Relaxed point defects in W4B4Be (Cmcm)

Each is one defect in a periodic cell, named by the atoms that it adds and removes. Nearby atoms may have rearranged, and its site needn't be the most stable one. Unless it was free, the lattice is the bulk crystal's, which may come from another functional.

One interstitial H atom (B32Be8HW32), relaxed in r2SCAN with the lattice free:
73
Lattice="-1.5696 -18.4859 -3.1046 4.7081 -18.4859 -3.1042 0 -36.9718 0" pbc="T T T"
W 3.14 -68.343 -5.436
Be 3.14 -62.004 -5.436
B 3.14 -60.137 -5.436
W 3.14 -54.241 -5.436
B 3.14 -51.736 -5.436
B 3.14 -47.802 -5.436
W 3.14 -45.283 -5.436
W 3.14 -39.973 -5.436
B 3.14 -37.491 -5.436
B 0.002 -59.182 -3.883
B 3.14 -59.173 -3.885
W 0.001 -56.675 -3.885
W 3.14 -56.676 -3.884
B 1.571 -54.939 -3.884
W 1.571 -52.456 -3.884
B 0 -50.776 -3.883
B 3.142 -50.776 -3.883
Be -0.003 -48.903 -3.894
Be 3.146 -48.903 -3.894
W 1.571 -47.173 -3.936
B 1.571 -44.571 -3.901
W 0.005 -42.557 -3.886
W 3.137 -42.558 -3.886
B 1.571 -40.696 -3.885
W 1.571 -38.189 -3.883
B 0.002 -36.453 -3.884
B 3.141 -36.453 -3.884
W 0.002 -33.97 -3.884
W 3.14 -33.97 -3.888
B 1.573 -32.29 -3.885
Be 1.576 -30.417 -3.874
W 3.141 -28.653 -3.873
B 0.002 -26.086 -3.867
B 3.141 -26.146 -3.885
W 1.568 -24.071 -3.882
W 0.001 -28.687 -3.832
W 1.571 -49.867 -2.332
B -0.029 -47.856 -2.332
B 3.171 -47.856 -2.331
H 1.571 -46.261 -2.332
W -0.017 -45.264 -2.333
W 3.159 -45.264 -2.331
Be 1.571 -43.525 -2.332
B 1.571 -41.654 -2.332
W 0.003 -39.974 -2.332
W 3.14 -39.974 -2.332
B 0.002 -37.49 -2.332
B 3.141 -37.49 -2.332
W 1.571 -35.754 -2.332
B 1.571 -33.249 -2.332
W 0.002 -31.396 -2.336
W 3.14 -31.396 -2.328
B 1.571 -29.317 -2.332
W 1.571 -26.798 -2.332
Be 0.002 -25.04 -2.317
Be 3.14 -25.04 -2.347
B 0.002 -23.168 -2.329
B 3.141 -23.168 -2.335
W 1.571 -21.487 -2.332
B 1.571 -19.006 -2.332
W 0.002 -17.267 -2.332
W 3.14 -17.267 -2.332
B 0.003 -14.766 -2.332
B 3.14 -14.766 -2.332
B 0.002 -36.453 -0.78
W 0.002 -33.97 -0.775
W 0.002 -28.653 -0.79
B 0.002 -26.146 -0.778
B 0.002 -22.202 -0.779
W 0.002 -19.704 -0.779
B 0.001 -13.804 -0.78
Be -0.004 -11.932 -0.77
W 0.005 -5.586 -0.777
